Relaxed structures: Ta(110) on MgF2(100) (rutile structure)

The metal film is strained to fit the substrate, and the learned potential PET-MAD placed it. DFT then relaxed the substrate's upper half and the film's two nearest planes, with the rest of the film rigid.

The substrate's slab alone (32 F and 16 Mg atoms), relaxed in r2SCAN+rVV10:
48
Lattice="-4.6043 3.0382 0 -4.6043 -9.1146 0 0 0 28.8453" pbc="T T F"
F -7.582 -6.079 5.5
F -7.582 -3.041 5.5
F -2.977 -3.041 5.5
F -2.977 -0.003 5.5
Mg -6.971 -4.56 6.459
Mg -2.367 -4.56 6.459
Mg -2.367 -1.522 6.459
Mg -2.367 1.516 6.459
F -5.902 -6.078 7.314
F -5.902 -3.04 7.314
F -5.902 -0.002 7.314
F -1.298 -0.002 7.314
F -8.266 -4.559 7.907
F -3.661 -4.559 7.907
F -3.661 -1.52 7.907
F -3.661 1.518 7.907
Mg -4.603 -6.077 8.783
Mg -4.603 -3.039 8.783
Mg -4.603 -0.001 8.783
Mg -4.603 3.037 8.783
F -5.513 -7.596 9.692
F -5.513 -4.557 9.692
F -5.513 -1.519 9.692
F -0.908 -1.519 9.692
F -7.815 -6.076 10.178
F -3.211 -6.076 10.178
F -3.211 -3.038 10.178
F -3.211 0 10.178
Mg -6.905 -4.558 11.086
Mg -6.905 -1.52 11.086
Mg -2.301 -1.52 11.086
Mg -2.301 1.518 11.086
F -5.964 -6.078 11.963
F -5.964 -3.04 11.963
F -5.964 -0.001 11.963
F -1.36 -0.001 11.963
F -8.205 -4.56 12.554
F -3.601 -4.56 12.554
F -3.601 -1.522 12.554
F -3.601 1.517 12.554
Mg -4.669 -6.08 13.409
Mg -4.669 -3.042 13.409
Mg -4.669 -0.004 13.409
Mg -0.064 -0.004 13.409
F -5.275 -7.599 14.371
F -5.275 -4.561 14.371
F -5.275 -1.523 14.371
F -5.275 1.515 14.371

The strained film alone (28 Ta atoms), relaxed in r2SCAN+rVV10:
28
Lattice="-4.6043 3.0382 0 -4.6043 -9.1146 0 0 0 28.8453" pbc="T T F"
Ta -3.612 -6.617 16.808
Ta -6.901 -6.183 16.808
Ta -4.928 -4.012 16.808
Ta -2.954 -1.842 16.808
Ta -6.243 -1.408 16.808
Ta -0.981 0.328 16.808
Ta -4.27 0.762 16.808
Ta -5.259 -6.401 18.976
Ta -8.547 -5.967 18.976
Ta -3.285 -4.231 18.976
Ta -6.574 -3.797 18.976
Ta -1.312 -2.061 18.976
Ta -4.601 -1.627 18.976
Ta -2.628 0.543 18.976
Ta -3.613 -6.619 21.238
Ta -6.902 -6.185 21.238
Ta -4.929 -4.014 21.238
Ta -2.956 -1.844 21.238
Ta -6.244 -1.41 21.238
Ta -0.982 0.326 21.238
Ta -4.271 0.76 21.238
Ta -5.258 -6.402 23.568
Ta -8.546 -5.968 23.568
Ta -3.284 -4.232 23.568
Ta -6.573 -3.797 23.568
Ta -1.311 -2.061 23.568
Ta -4.6 -1.627 23.568
Ta -2.627 0.543 23.568
